Relaxed point defects in RhSiSe (P21/c)

Each is one defect in a periodic cell, named by the atoms that it adds and removes. Nearby atoms may have rearranged, and its site needn't be the most stable one. Unless it was free, the lattice is the bulk crystal's, which may come from another functional.

One interstitial H atom (HRh24Se24Si24, charge +1), loosely relaxed in r2SCAN:
73
Lattice="1.3261 0 11.178 8.4767 -6.0418 -5.648 8.4767 6.0418 -5.648" pbc="T T T"
Si 11.367 0.832 -7.492
Rh 13.546 -0.053 -7.318
Rh 10.667 -3.075 -6.872
Rh 10.683 2.959 -6.841
Si 12.856 -2.185 -6.691
Se 9.785 -0.691 -6.484
Se 15.865 -0.724 -6.495
Se 13.246 0.697 -4.887
Si 10.11 -3.713 -4.747
Si 10.179 2.191 -4.688
Rh 12.337 -2.948 -4.53
Rh 12.361 3.061 -4.519
Rh 15.578 0.054 -4.07
Rh 9.477 0.067 -4.043
Si 11.659 -0.819 -3.876
Se 8.569 -2.308 -3.657
Se 8.596 3.733 -3.681
Se 12.071 -3.699 -2.06
Se 12.055 2.314 -2.078
Se 5.958 -3.72 -2.043
Se 5.958 2.324 -2.043
Si 8.984 0.826 -1.871
Si 15.082 0.829 -1.909
Si 8.957 -5.244 -1.791
Si 2.894 0.827 -1.842
Rh 5.071 -0.059 -1.669
Rh 11.162 -0.056 -1.71
Rh 17.267 -0.054 -1.742
Rh 8.294 -3.094 -1.222
Rh 8.293 2.958 -1.229
Si 10.473 -2.183 -1.064
Si 10.479 3.835 -1.061
Si 4.385 -2.195 -1.034
Se 7.404 -0.706 -0.863
Se 13.504 -0.698 -0.904
Se 1.324 -0.697 -0.818
Se 10.856 0.703 0.722
Se 16.949 0.711 0.689
Se 4.749 0.695 0.764
Si 7.795 -3.854 0.941
Si 7.791 2.185 0.93
Si 13.88 2.193 0.889
Rh 9.97 -2.956 1.087
Rh 9.968 3.08 1.093
Rh 13.192 0.06 1.526
Rh 1.03 0.056 1.646
Rh 7.095 0.054 1.566
Si 9.277 -0.825 1.732
Si 15.366 -0.825 1.695
Si 9.28 5.208 1.744
Si 3.23 -0.881 1.798
Se 6.219 -2.328 1.942
Se 12.311 -2.321 1.888
Se 6.208 3.716 1.937
Se 12.304 3.721 1.9
H 2.155 1.11 2.015
Se 9.66 -3.714 3.517
Se 9.67 2.327 3.529
Si 6.602 0.834 3.73
Rh 8.777 -0.052 3.896
Rh 2.689 -0.068 3.951
Rh 5.909 -3.083 4.379
Rh 5.92 2.964 4.379
Si 8.082 -2.181 4.533
Si 8.096 3.856 4.535
Se 5.025 -0.701 4.747
Se 8.47 0.709 6.328
Se 2.379 0.702 6.376
Si 5.415 2.187 6.536
Rh 7.581 -2.952 6.695
Rh 7.587 3.092 6.696
Rh 4.715 0.056 7.174
Si 6.892 -0.823 7.342

One interstitial H atom (HRh24Se24Si24, charge -1), loosely relaxed in r2SCAN:
73
Lattice="1.3261 0 11.178 8.4767 -6.0418 -5.648 8.4767 6.0418 -5.648" pbc="T T T"
Si 11.372 0.83 -7.436
Rh 13.562 -0.04 -7.309
Rh 10.688 -3.074 -6.832
Si 12.865 -2.173 -6.672
Rh 10.682 2.945 -6.746
Se 9.801 -0.7 -6.451
Se 15.891 -0.687 -6.503
Se 13.243 0.725 -4.886
Si 10.186 -3.839 -4.675
Si 10.167 2.2 -4.646
Rh 12.355 -2.934 -4.514
Rh 12.369 3.099 -4.522
Rh 15.564 0.08 -4.067
Rh 9.495 0.068 -4.011
Si 11.675 -0.808 -3.862
Se 8.602 3.74 -3.664
Se 8.631 -2.313 -3.644
Se 12.065 -3.695 -2.063
Se 12.062 2.336 -2.107
Se 5.994 -3.706 -2.031
Se 5.965 2.349 -2.04
Si 8.998 -5.203 -1.865
Si 8.995 0.849 -1.855
Si 15.09 0.851 -1.9
Rh 17.268 -0.045 -1.751
Si 2.928 0.847 -1.823
Rh 5.112 -0.029 -1.652
Rh 11.179 -0.042 -1.694
Rh 8.314 -3.076 -1.214
Rh 8.281 2.971 -1.244
Si 4.38 -2.176 -1.085
Si 10.503 3.864 -1.114
Si 10.489 -2.174 -1.049
Se 13.516 -0.675 -0.88
Se 1.331 -0.691 -0.816
Se 7.426 -0.689 -0.846
H 11.289 3.737 0.232
Se 10.842 0.724 0.732
Se 16.965 0.72 0.681
Se 4.768 0.717 0.769
Si 7.796 -3.835 0.943
Si 7.742 2.202 0.943
Si 13.949 2.218 0.947
Rh 9.977 -2.948 1.103
Rh 9.835 3.059 1.058
Rh 1.015 0.077 1.607
Rh 7.088 0.064 1.582
Rh 13.202 0.089 1.553
Si 9.277 -0.817 1.736
Si 15.38 -0.802 1.699
Si 9.25 5.199 1.727
Si 3.195 -0.818 1.768
Se 12.315 -2.303 1.904
Se 6.187 3.746 1.945
Se 6.221 -2.317 1.957
Se 12.562 3.745 2.112
Se 9.677 -3.704 3.536
Se 9.727 2.359 3.512
Si 6.614 0.845 3.742
Rh 2.698 -0.024 3.916
Rh 8.797 -0.033 3.9
Rh 5.92 -3.066 4.408
Rh 5.932 2.983 4.384
Si 8.102 -2.165 4.545
Si 8.121 3.858 4.531
Se 5.032 -0.679 4.758
Se 8.507 0.737 6.334
Se 2.373 0.677 6.385
Si 5.428 2.213 6.539
Rh 7.655 -2.93 6.697
Rh 7.602 3.116 6.693
Rh 4.785 0.075 7.195
Si 6.954 -0.798 7.358

One interstitial H atom (HRh24Se24Si24, atomic moments summing to 0.9 μB), loosely relaxed in r2SCAN:
73
Lattice="1.3261 0 11.178 8.4767 -6.0418 -5.648 8.4767 6.0418 -5.648" pbc="T T T"
Si 11.382 0.836 -7.449
Rh 13.565 -0.041 -7.304
Rh 10.692 -3.066 -6.827
Rh 10.687 2.959 -6.782
Si 12.869 -2.171 -6.665
Se 9.802 -0.691 -6.453
Se 15.902 -0.68 -6.496
Se 13.256 0.717 -4.877
Si 10.188 -3.831 -4.672
Si 10.185 2.197 -4.653
Rh 12.366 -2.938 -4.507
Rh 12.375 3.097 -4.523
Rh 15.587 0.076 -4.064
Rh 9.495 0.07 -4.016
Si 11.676 -0.811 -3.861
Se 8.617 -2.308 -3.652
Se 8.606 3.738 -3.665
Se 12.068 -3.693 -2.065
Se 12.062 2.328 -2.119
Se 5.979 -3.703 -2.027
Se 5.97 2.343 -2.024
Si 8.996 -5.19 -1.87
Si 8.998 0.842 -1.854
Si 15.09 0.851 -1.897
Si 2.915 0.849 -1.822
Rh 5.096 -0.034 -1.658
Rh 11.177 -0.041 -1.694
Rh 17.27 -0.036 -1.736
Rh 8.311 -3.065 -1.216
Rh 8.305 2.977 -1.222
Si 10.471 3.875 -1.208
Si 10.488 -2.173 -1.051
Si 4.393 -2.174 -1.04
Se 13.515 -0.679 -0.884
Se 1.328 -0.685 -0.811
Se 7.421 -0.686 -0.847
H 11.247 3.638 0.144
Se 10.868 0.711 0.743
Se 16.961 0.721 0.695
Se 4.78 0.723 0.769
Si 7.803 -3.834 0.943
Si 7.787 2.201 0.944
Si 13.922 2.205 0.922
Rh 9.983 -2.947 1.104
Rh 9.962 3.084 1.129
Rh 1.019 0.082 1.609
Rh 7.109 0.07 1.585
Rh 13.206 0.079 1.552
Si 9.288 -0.82 1.746
Si 15.384 -0.809 1.707
Si 3.203 -0.808 1.757
Si 9.287 5.236 1.751
Se 12.32 -2.306 1.912
Se 6.225 -2.309 1.954
Se 6.223 3.74 1.952
Se 12.422 3.744 2.033
Se 9.678 -3.7 3.544
Se 9.685 2.346 3.541
Si 6.611 0.844 3.75
Rh 2.698 -0.02 3.908
Rh 8.791 -0.039 3.908
Rh 5.912 -3.064 4.4
Rh 5.925 2.98 4.392
Si 8.098 -2.171 4.552
Si 8.101 3.875 4.551
Se 5.025 -0.682 4.754
Se 8.495 0.725 6.342
Se 2.387 0.7 6.37
Si 5.423 2.209 6.546
Rh 7.619 -2.936 6.708
Rh 7.601 3.104 6.708
Rh 4.75 0.075 7.193
Si 6.926 -0.804 7.355
